Relaxed structures: P63/mmc NbSe2(0001) on Fm-3m Ag(111)

9 cells of NbSe2(0001) on 13 of Ag(111), with [1-210] along [3-41]; the film is strained by +0.1% and +0.1% in the plane and +0.0% along its normal. The learned potential PET-MAD placed the film on the substrate, for up to three pairs of terminations. DFT then relaxed up to 6 Å on each side of the interface, with the rest of the substrate held and the rest of the film rigid, and the same atoms of each slab alone.

The interface (65 Ag, 18 Nb and 36 Se atoms), relaxed in r2SCAN+rVV10:
119
Lattice="-2.8869 10.0004 0 -7.2172 -7.5003 0 0 0 34.56" pbc="T T F"
Ag -7.216 -5.835 6.565
Ag -5.772 -3.334 6.565
Ag -7.216 -0.834 6.565
Ag -4.329 -0.834 6.565
Ag -1.442 -0.834 6.565
Ag -8.659 1.666 6.565
Ag -5.772 1.666 6.565
Ag -2.886 1.666 6.565
Ag -7.216 4.166 6.565
Ag -4.329 4.166 6.565
Ag -1.442 4.166 6.565
Ag -5.772 6.666 6.565
Ag -2.886 6.666 6.565
Ag -5.773 -5.004 8.924
Ag -7.216 -2.504 8.924
Ag -4.329 -2.504 8.924
Ag -8.659 -0.004 8.924
Ag -5.773 -0.004 8.924
Ag -2.886 -0.004 8.924
Ag -7.216 2.496 8.924
Ag -4.329 2.496 8.924
Ag -1.442 2.496 8.924
Ag -5.773 4.996 8.924
Ag -2.886 4.996 8.924
Ag -4.329 7.497 8.924
Ag -2.886 9.997 8.924
Ag -7.217 -4.167 11.274
Ag -4.33 -4.167 11.274
Ag -8.661 -1.667 11.274
Ag -5.774 -1.667 11.274
Ag -2.887 -1.667 11.274
Ag -7.217 0.833 11.274
Ag -4.33 0.833 11.274
Ag -1.443 0.833 11.274
Ag -8.661 3.334 11.274
Ag -5.774 3.334 11.274
Ag -2.887 3.334 11.274
Ag -4.33 5.834 11.274
Ag -2.887 8.334 11.274
Ag -7.208 -5.799 13.629
Ag -5.783 -3.312 13.615
Ag -7.219 -0.82 13.622
Ag -4.314 -0.829 13.62
Ag -1.414 -0.809 13.619
Ag -8.641 1.697 13.625
Ag -5.756 1.665 13.625
Ag -2.867 1.664 13.628
Ag -7.21 4.189 13.622
Ag -4.326 4.16 13.616
Ag -1.458 4.174 13.625
Ag -5.76 6.681 13.609
Ag -2.879 6.684 13.619
Ag -7.179 -7.442 15.942
Ag -7.253 -2.495 15.929
Ag -4.334 -2.515 15.924
Ag -8.662 0.049 15.923
Ag -5.764 -0.029 15.924
Ag -7.156 2.524 15.928
Ag -4.294 2.481 15.944
Ag -5.737 5.017 15.931
Ag -2.902 5.035 15.942
Ag -4.323 7.548 15.93
Ag -5.748 -4.975 15.957
Ag -2.869 -0.012 15.956
Ag -1.442 2.515 15.985
Se -4.656 -3.829 18.436
Se -2.239 -1.369 18.445
Se -4.186 5.306 18.438
Se -7.059 -6.364 18.464
Se -8.017 -2.994 18.476
Se -5.628 -0.503 18.524
Se -8.978 0.301 18.529
Se -3.236 1.984 18.457
Se -6.61 2.808 18.515
Nb -3.659 0.028 20.14
Nb -1.288 2.539 20.117
Nb -4.648 3.4 20.142
Nb -8.03 4.254 20.143
Nb -5.619 6.691 20.134
Nb -3.244 9.208 20.15
Nb -6.087 -2.498 20.155
Nb -7.061 0.875 20.196
Nb -2.288 5.842 20.155
Se -7.065 -6.35 21.766
Se -4.641 -3.848 21.8
Se -8.028 -3.028 21.775
Se -2.257 -1.371 21.786
Se -5.601 -0.535 21.783
Se -9.008 0.299 21.788
Se -3.211 1.982 21.763
Se -6.584 2.836 21.783
Se -4.192 5.316 21.8
Se -6.579 -4.414 24.774
Se -4.173 -1.914 24.774
Se -7.542 -1.081 24.774
Se -1.768 0.586 24.774
Se -5.136 1.419 24.774
Se -8.504 2.253 24.774
Se -2.73 3.92 24.774
Se -6.098 4.753 24.774
Se -3.692 7.253 24.774
Nb -6.096 -2.471 26.423
Nb -3.69 0.029 26.423
Nb -7.058 0.863 26.423
Nb -1.284 2.53 26.423
Nb -4.652 3.363 26.423
Nb -8.02 4.196 26.423
Nb -2.247 5.863 26.423
Nb -5.614 6.696 26.423
Nb -3.209 9.197 26.423
Se -6.577 -4.418 28.09
Se -4.172 -1.918 28.09
Se -7.54 -1.085 28.09
Se -1.766 0.582 28.09
Se -5.134 1.416 28.09
Se -8.502 2.249 28.09
Se -2.728 3.916 28.09
Se -6.096 4.749 28.09
Se -3.69 7.249 28.09

The strained slab of P63/mmc NbSe2(0001) alone (18 Nb and 36 Se atoms), relaxed in r2SCAN+rVV10:
54
Lattice="-2.8869 10.0004 0 -7.2172 -7.5003 0 0 0 23.04" pbc="T T F"
Se -7.067 -6.355 6.73
Se -4.662 -3.855 6.73
Se -8.03 -3.022 6.73
Se -2.256 -1.355 6.73
Se -5.624 -0.522 6.73
Se -8.992 0.312 6.73
Se -3.218 1.978 6.73
Se -6.586 2.812 6.73
Se -4.181 5.312 6.73
Nb -6.103 -2.466 8.398
Nb -3.697 0.035 8.398
Nb -7.065 0.868 8.398
Nb -1.291 2.535 8.398
Nb -4.659 3.368 8.398
Nb -8.027 4.201 8.398
Nb -2.254 5.868 8.398
Nb -5.622 6.702 8.398
Nb -3.216 9.202 8.398
Se -7.066 -6.353 10.044
Se -4.66 -3.852 10.044
Se -8.028 -3.019 10.044
Se -2.255 -1.352 10.044
Se -5.623 -0.519 10.044
Se -8.991 0.315 10.044
Se -3.217 1.981 10.044
Se -6.585 2.815 10.044
Se -4.179 5.315 10.044
Se -6.587 -4.418 12.994
Se -4.181 -1.917 12.994
Se -7.549 -1.084 12.994
Se -1.776 0.583 12.994
Se -5.144 1.416 12.994
Se -8.512 2.249 12.994
Se -2.738 3.916 12.994
Se -6.106 4.75 12.994
Se -3.7 7.25 12.994
Nb -6.104 -2.474 14.643
Nb -3.698 0.026 14.643
Nb -7.066 0.859 14.643
Nb -1.292 2.526 14.643
Nb -4.66 3.36 14.643
Nb -8.028 4.193 14.643
Nb -2.254 5.86 14.643
Nb -5.622 6.693 14.643
Nb -3.217 9.193 14.643
Se -6.585 -4.421 16.31
Se -4.179 -1.921 16.31
Se -7.547 -1.088 16.31
Se -1.774 0.579 16.31
Se -5.142 1.412 16.31
Se -8.51 2.246 16.31
Se -2.736 3.912 16.31
Se -6.104 4.746 16.31
Se -3.698 7.246 16.31
